Relaxed crystal structures

CaZnPt2O6 (Cmmm), relaxed in r2SCAN:
{"group": "Cmmm", "cell": {"a": 7.219, "b": 10.206, "c": 3.195}, "sites": [["Ca", "2b", 0.5, 0, 0], ["Zn", "2a", 0, 0, 0], ["Pt", "4f", 0.25, 0.25, 0.5], ["O", "8p", 0.2025, 0.13, 0], ["O", "4j", 0, 0.337, 0.5]]}
